Relaxed point defects in Ba2Y2O5 (C2/m)

Each is one defect in a periodic cell, named by the atoms that it adds and removes. Nearby atoms may have rearranged, and its site needn't be the most stable one. Unless it was free, the lattice is the bulk crystal's, which may come from another functional.

One interstitial Br atom (Ba16BrO40Y16, net moment 1 μB), relaxed in r2SCAN with the lattice free:
73
Lattice="4.0033 8.5443 -6.0595 -4.0033 8.5441 6.0596 20.39 0.0002 -12.2512" pbc="T T T"
O 21.86 8.507 -16.616
Y 20.62 8.487 -14.755
O 19.961 6.339 -14.523
O 20.001 10.666 -14.541
Ba 15.916 8.495 -12.296
O 20.357 8.473 -12.294
O 20.356 12.86 -12.294
Ba 18.696 6.337 -12.162
Ba 18.757 10.666 -12.16
O 17.857 4.281 -10.556
O 17.892 8.542 -10.606
O 17.892 12.79 -10.606
O 14.632 8.53 -9.956
O 14.632 12.803 -9.956
O 14.585 4.275 -9.876
Y 13.909 6.403 -9.686
Y 13.947 10.666 -9.698
Y 10.516 10.666 -8.803
Y 16.617 4.301 -8.695
Y 16.696 8.56 -8.724
Y 16.696 12.772 -8.724
Y 10.484 6.4 -8.634
O 15.957 6.449 -8.464
O 9.797 8.555 -8.447
O 15.878 10.666 -8.435
O 12.705 2.122 -7.766
O 12.692 6.429 -7.815
O 12.674 10.666 -7.848
O 12.692 14.903 -7.815
O 10.231 2.122 -6.157
Ba 11.912 4.293 -6.237
Ba 11.808 8.558 -6.233
Ba 11.808 12.775 -6.233
O 10.186 6.427 -6.143
Ba 14.693 6.451 -6.103
Ba 14.609 10.666 -6.079
O 10.186 14.905 -6.143
Ba 8.545 4.293 -6.01
O 4.019 8.57 -5.984
Ba 8.465 8.571 -6.046
O 10.189 10.666 -6
Ba 8.465 12.761 -6.046
Ba 5.454 10.666 -5.643
O 7.781 2.122 -4.526
O 7.708 6.399 -4.439
O 7.671 10.666 -4.356
O 7.708 14.933 -4.439
O 4.45 6.392 -3.814
O 10.582 8.513 -3.816
Y 3.831 4.285 -3.722
Y 9.906 6.385 -3.627
Y 9.9 10.666 -3.614
Y 3.657 8.48 -3.484
O 4.187 10.666 -3.486
Y 3.657 12.852 -3.484
Y 6.481 6.388 -2.574
O 5.794 4.233 -2.388
Y 6.485 10.666 -2.406
O 5.783 8.52 -2.338
O 5.783 12.812 -2.338
Br 2.742 2.122 -2.176
O 2.551 4.685 -1.806
O 2.463 8.435 -1.662
O 2.463 12.897 -1.662
Ba 1.788 10.666 -0.324
Ba 1.675 6.402 -0.107
Ba 1.675 14.93 -0.107
O 0.016 4.217 0.076
Ba 4.542 8.495 0.05
O 0.725 10.666 1.909
O 0.447 6.395 2.246
Y -0.172 8.502 2.338
O -1.452 8.102 4.254
